Relaxed crystal structures

LuAuSi (P-6m2), relaxed in r2SCAN+rVV10:
{"group": "P-6m2", "cell": {"a": 4.273, "c": 7.116}, "sites": [["Lu", "1a", 0, 0, 0], ["Lu", "1b", 0, 0, 0.5], ["Au", "2h", "1/3", "2/3", 0.2181], ["Si", "2i", "2/3", "1/3", 0.288]]}

LuAuSn (P-6m2), no spin, relaxed in r2SCAN+rVV10:
{"group": "P-6m2", "cell": {"a": 4.572, "c": 7.35}, "sites": [["Lu", "1a", 0, 0, 0], ["Lu", "1b", 0, 0, 0.5], ["Au", "2h", "1/3", "2/3", 0.1952], ["Sn", "2i", "2/3", "1/3", 0.2857]]}

LaAuC (C2/m), relaxed in r2SCAN+rVV10:
{"group": "C2/m", "cell": {"a": 7.642, "b": 4.041, "c": 8.487, "beta": 93.42}, "sites": [["La", "4i", 0.6491, 0, 0.1871], ["Au", "4i", 0.336, 0, 0.4164], ["C", "4i", 0.9277, 0, 0.0373]]}

LaCuC (C2/m), relaxed in r2SCAN+rVV10:
{"group": "C2/m", "cell": {"a": 7.496, "b": 3.999, "c": 7.675, "beta": 104}, "sites": [["La", "4i", 0.4195, 0, 0.2125], ["Cu", "4i", 0.84, 0, 0.5067], ["C", "4i", 0.0852, 0, 0.0488]]}

LaAgC (C2/m), relaxed in r2SCAN+rVV10:
{"group": "C2/m", "cell": {"a": 7.766, "b": 3.956, "c": 8.663, "beta": 92.42}, "sites": [["La", "4i", 0.6503, 0, 0.1765], ["Ag", "4i", 0.3404, 0, 0.4283], ["C", "4i", 0.9259, 0, 0.0344]]}

LaAgC (C2/m), no spin, relaxed in r2SCAN+rVV10:
{"group": "C2/m", "cell": {"a": 8.366, "b": 4.11, "c": 7.358, "beta": 104.1}, "sites": [["La", "4i", 0.3932, 0, 0.1899], ["Ag", "4i", 0.8537, 0, 0.5401], ["C", "4i", 0.0801, 0, 0.0431]]}

LaAuC (C2/m), relaxed in r2SCAN+rVV10:
{"group": "C2/m", "cell": {"a": 8.531, "b": 4.05, "c": 7.322, "beta": 104.04}, "sites": [["La", "4i", 0.3906, 0, 0.2002], ["Au", "4i", 0.856, 0, 0.5392], ["C", "4i", 0.0781, 0, 0.0413]]}

LaAgC (P21/c), no spin, relaxed in r2SCAN+rVV10:
{"group": "P2_1/a", "cell": {"a": 7.155, "b": 4.618, "c": 7.914, "beta": 110.53}, "sites": [["La", "4e", 0.3921, 0.9418, 0.1873], ["Ag", "4e", 0.1533, 0.0913, 0.455], ["C", "4e", 0.9872, 0.1149, 0.0465]]}

LaAgSi (I41md), relaxed in r2SCAN+rVV10:
{"group": "I4_1md", "cell": {"a": 4.304, "c": 15.262}, "sites": [["La", "4a", 0, 0, 0], ["Ag", "4a", 0, 0, 0.5848], ["Si", "4a", 0, 0, 0.4185]]}

YbCuC (C2/m), relaxed in r2SCAN+rVV10:
{"group": "C2/m", "cell": {"a": 7.879, "b": 3.656, "c": 6.331, "beta": 103.83}, "sites": [["Yb", "4i", 0.3941, 0, 0.2036], ["Cu", "4i", 0.8576, 0, 0.5601], ["C", "4i", 0.0792, 0, 0.067]]}

CaCuC (C2/m), no spin, relaxed in r2SCAN+rVV10:
{"group": "C2/m", "cell": {"a": 8.236, "b": 3.803, "c": 6.299, "beta": 104.91}, "sites": [["Ca", "4i", 0.3946, 0, 0.2099], ["Cu", "4i", 0.8552, 0, 0.5706], ["C", "4i", 0.0709, 0, 0.0745]]}
